Relaxed surfaces of GaGe2Ru3 (P-3m1)

Miller indices refer to the conventional cell with roughly a = 4.2 Å, c = 5.2 Å. A slab's termination, or an adsorbate's site, needn't be the most stable one. Unless it was free, the lattice is the bulk crystal's, which may come from another functional.

A (11-20) slab (4 Ga, 8 Ge and 12 Ru atoms), relaxed in RPBE:
24
Lattice="5.29 0 0 0 7.4547 0 0 0 20.8759" pbc="T T F"
Ga 0 0 7.006
Ge 3.646 2.423 7.144
Ge 1.644 5.032 7.144
Ru 2.645 0 7.328
Ru 1 2.55 7.289
Ru 4.29 4.904 7.289
Ge 1.699 1.253 9.33
Ga 0 3.727 9.347
Ge 3.591 6.201 9.33
Ru 4.413 1.282 9.376
Ru 0.877 6.172 9.376
Ru 2.645 3.727 9.547
Ru 2.645 0 11.329
Ga 0 0 11.529
Ru 0.877 2.445 11.5
Ge 3.591 2.474 11.546
Ge 1.699 4.981 11.546
Ru 4.413 5.01 11.5
Ru 2.645 3.727 13.548
Ru 4.29 1.177 13.587
Ru 1 6.278 13.587
Ge 1.644 1.304 13.732
Ge 3.646 6.15 13.732
Ga 0 3.727 13.87

A (11-20) slab with CO added as an adsorbate (1 C, 4 Ga, 8 Ge, 1 O and 12 Ru atoms), relaxed in RPBE with the first 12 atoms held:
26
Lattice="5.29 0 0 0 7.4547 0 0 0 20.8759" pbc="T T F"
Ga 0 0 5.756
Ge 3.646 2.423 5.894
Ge 1.644 5.032 5.894
Ru 1 2.55 6.039
Ru 4.29 4.904 6.039
Ru 2.645 0 6.078
Ge 1.699 1.253 8.08
Ru 4.413 1.282 8.126
Ga 0 3.727 8.097
Ru 0.877 6.172 8.126
Ge 3.591 6.201 8.08
Ru 2.645 3.727 8.297
Ru 2.647 7.452 10.082
Ga 0.001 0 10.263
Ru 0.947 2.503 10.322
Ge 3.602 2.461 10.288
Ru 4.347 4.949 10.323
Ge 1.689 4.992 10.289
Ru 4.306 1.181 12.31
Ru 0.984 6.277 12.309
Ge 1.67 1.278 12.484
Ge 3.619 6.18 12.478
Ru 2.642 3.729 12.626
Ga 5.288 3.728 12.612
C 2.648 3.739 14.501
O 2.651 3.747 15.666

A (11-20) slab with CO added as an adsorbate (1 C, 4 Ga, 8 Ge, 1 O and 12 Ru atoms), relaxed in RPBE with the first 12 atoms held:
26
Lattice="5.29 0 0 0 7.4547 0 0 0 20.8759" pbc="T T F"
Ga 0 0 5.756
Ge 3.646 2.423 5.894
Ge 1.644 5.032 5.894
Ru 1 2.55 6.039
Ru 4.29 4.904 6.039
Ru 2.645 0 6.078
Ge 1.699 1.253 8.08
Ru 4.413 1.282 8.126
Ga 0 3.727 8.097
Ru 0.877 6.172 8.126
Ge 3.591 6.201 8.08
Ru 2.645 3.727 8.297
Ru 2.604 0.089 10.107
Ga 5.265 0.002 10.254
Ru 0.829 2.52 10.318
Ge 3.579 2.482 10.309
Ge 1.696 5.02 10.251
Ru 4.347 5.052 10.279
Ru 1.005 6.22 12.315
Ru 4.231 1.137 12.419
Ge 1.562 1.212 12.398
Ru 2.775 3.617 12.423
Ga 0.151 3.797 12.563
Ge 3.651 6.1 12.588
C 3.568 2.52 13.937
O 3.656 2.438 15.117
